Relaxed structures: Sb(0001) on Li-ended LiAlO2(101) (γ-LiAlO2 structure)

The metal film is strained to fit the substrate, and the learned potential PET-MAD placed it. DFT then relaxed the substrate's upper half and the film's two nearest planes, with the rest of the film rigid.

The substrate's slab alone (36 Al, 36 Li and 72 O atoms), relaxed in r2SCAN+rVV10:
144
Lattice="-8.0807 0 0 0 -15.4281 0 0 0 34.6273" pbc="T T F"
O -4.962 -14.129 5.5
O -4.962 -8.987 5.5
O -4.962 -3.844 5.5
O -7.016 -11.117 5.919
O -7.016 -5.974 5.919
O -7.016 -0.831 5.919
Al -6.441 -14.688 6.029
Al -6.441 -9.545 6.029
Al -6.441 -4.403 6.029
O -2.26 -14.532 6.5
O -2.26 -9.389 6.5
O -2.26 -4.246 6.5
Al -3.824 -13.723 6.714
Al -3.824 -8.58 6.714
Al -3.824 -3.437 6.714
Al -2.227 -11.049 6.811
Al -2.227 -5.906 6.811
Al -2.227 -0.763 6.811
O -3.62 -11.992 6.876
O -3.62 -6.849 6.876
O -3.62 -1.706 6.876
O -7.287 -13.737 7.191
O -7.287 -8.594 7.191
O -7.287 -3.451 7.191
Al -7.358 -11.986 7.348
Al -7.358 -6.844 7.348
Al -7.358 -1.701 7.348
Li -1.046 -13.83 7.747
O -0.974 -11.732 7.739
Li -1.046 -8.687 7.747
O -0.974 -6.59 7.739
Li -1.046 -3.544 7.747
O -0.974 -1.447 7.739
O -4.386 -14.341 8.312
O -4.386 -9.198 8.312
O -4.386 -4.056 8.312
Li -4.598 -11.25 8.351
Li -4.598 -6.108 8.351
Li -4.598 -0.965 8.351
O -6.369 -11.748 8.8
O -6.369 -6.605 8.8
O -6.369 -1.463 8.8
Li -6.155 -13.787 8.861
Li -6.155 -8.644 8.861
Li -6.155 -3.502 8.861
O -1.756 -13.937 9.534
Li -1.721 -11.898 9.482
O -1.756 -8.794 9.534
Li -1.721 -6.755 9.482
O -1.756 -3.651 9.534
Li -1.721 -1.612 9.482
Al -3.392 -14.517 9.764
Al -3.392 -9.374 9.764
Al -3.392 -4.231 9.764
O -3.394 -11.135 9.971
O -3.394 -5.992 9.971
O -3.394 -0.849 9.971
O -7.113 -14.562 10.343
O -7.113 -9.42 10.343
O -7.113 -4.277 10.343
Al -6.919 -11.175 10.374
Al -6.919 -6.032 10.374
Al -6.919 -0.89 10.374
Al -0.527 -13.757 10.778
O -0.321 -12.004 10.824
Al -0.527 -8.615 10.778
O -0.321 -6.861 10.824
Al -0.527 -3.472 10.778
O -0.321 -1.718 10.824
O -4.083 -13.71 11.161
O -4.083 -8.567 11.161
O -4.083 -3.424 11.161
Al -4.077 -11.956 11.372
Al -4.077 -6.813 11.372
Al -4.077 -1.671 11.372
O -5.7 -11.356 11.633
O -5.7 -6.213 11.633
O -5.7 -1.07 11.633
Li -5.726 -14.47 11.819
Li -5.726 -9.327 11.819
Li -5.726 -4.185 11.819
O -1.092 -14.346 12.339
O -1.092 -9.204 12.339
O -1.092 -4.061 12.339
Li -1.24 -11.266 12.364
Li -1.24 -6.124 12.364
Li -1.24 -0.981 12.364
Li -2.901 -13.827 12.8
O -3.049 -11.777 12.789
Li -2.901 -8.684 12.8
O -3.049 -6.634 12.789
Li -2.901 -3.541 12.8
O -3.049 -1.491 12.789
Li -6.485 -11.92 13.284
Li -6.485 -6.778 13.284
Li -6.485 -1.635 13.284
O -6.515 -13.907 13.47
O -6.515 -8.765 13.47
O -6.515 -3.622 13.47
Al -0.048 -14.536 13.748
Al -0.048 -9.393 13.748
Al -0.048 -4.25 13.748
O -0.023 -11.153 13.954
O -0.023 -6.01 13.954
O -0.023 -0.868 13.954
O -3.84 -14.575 14.357
Al -3.57 -11.199 14.365
O -3.84 -9.432 14.357
Al -3.57 -6.056 14.365
O -3.84 -4.289 14.357
Al -3.57 -0.913 14.365
Al -5.338 -13.735 14.798
O -5.072 -11.988 14.792
Al -5.338 -8.592 14.798
O -5.072 -6.845 14.792
Al -5.338 -3.45 14.798
O -5.072 -1.702 14.792
O -0.749 -13.761 15.19
O -0.749 -8.618 15.19
O -0.749 -3.475 15.19
Al -0.681 -11.979 15.407
Al -0.681 -6.836 15.407
Al -0.681 -1.693 15.407
Li -2.402 -14.527 15.625
O -2.305 -11.328 15.564
Li -2.402 -9.384 15.625
O -2.305 -6.185 15.564
Li -2.402 -4.241 15.625
O -2.305 -1.042 15.564
Li -6.048 -10.94 15.961
Li -6.048 -5.797 15.961
Li -6.048 -0.655 15.961
O -6.025 -14.278 16.298
O -6.025 -9.135 16.298
O -6.025 -3.993 16.298
Li -7.811 -14.833 16.524
Li -7.811 -9.691 16.524
Li -7.811 -4.548 16.524
O -7.669 -11.554 16.697
O -7.669 -6.411 16.697
O -7.669 -1.269 16.697
Li -6.57 -12.858 17.265
Li -6.57 -7.715 17.265
Li -6.57 -2.572 17.265

The strained film alone (48 Sb atoms), relaxed in r2SCAN+rVV10:
48
Lattice="-8.0807 0 0 0 -15.4281 0 0 0 34.6273" pbc="T T F"
Sb -5.149 -14.72 19.303
Sb -1.109 -14.72 19.303
Sb -7.169 -10.863 19.303
Sb -3.129 -10.863 19.303
Sb -5.149 -7.006 19.303
Sb -1.109 -7.006 19.303
Sb -7.169 -3.149 19.303
Sb -3.129 -3.149 19.303
Sb -7.169 -13.39 20.841
Sb -3.129 -13.39 20.841
Sb -5.149 -9.533 20.841
Sb -1.109 -9.533 20.841
Sb -7.169 -5.676 20.841
Sb -3.129 -5.676 20.841
Sb -5.149 -1.819 20.841
Sb -1.109 -1.819 20.841
Sb -5.147 -11.876 23.259
Sb -1.107 -11.876 23.259
Sb -7.167 -8.019 23.259
Sb -3.127 -8.019 23.259
Sb -5.147 -4.162 23.259
Sb -1.107 -4.162 23.259
Sb -7.167 -0.305 23.259
Sb -3.127 -0.305 23.259
Sb -5.147 -14.448 24.769
Sb -1.107 -14.448 24.769
Sb -7.167 -10.591 24.769
Sb -3.127 -10.591 24.769
Sb -5.147 -6.734 24.769
Sb -1.107 -6.734 24.769
Sb -7.167 -2.877 24.769
Sb -3.127 -2.877 24.769
Sb -7.167 -13.162 27.04
Sb -3.127 -13.162 27.04
Sb -5.147 -9.305 27.04
Sb -1.107 -9.305 27.04
Sb -7.167 -5.448 27.04
Sb -3.127 -5.448 27.04
Sb -5.147 -1.591 27.04
Sb -1.107 -1.591 27.04
Sb -5.147 -11.876 28.55
Sb -1.107 -11.876 28.55
Sb -7.167 -8.019 28.55
Sb -3.127 -8.019 28.55
Sb -5.147 -4.162 28.55
Sb -1.107 -4.162 28.55
Sb -7.167 -0.305 28.55
Sb -3.127 -0.305 28.55
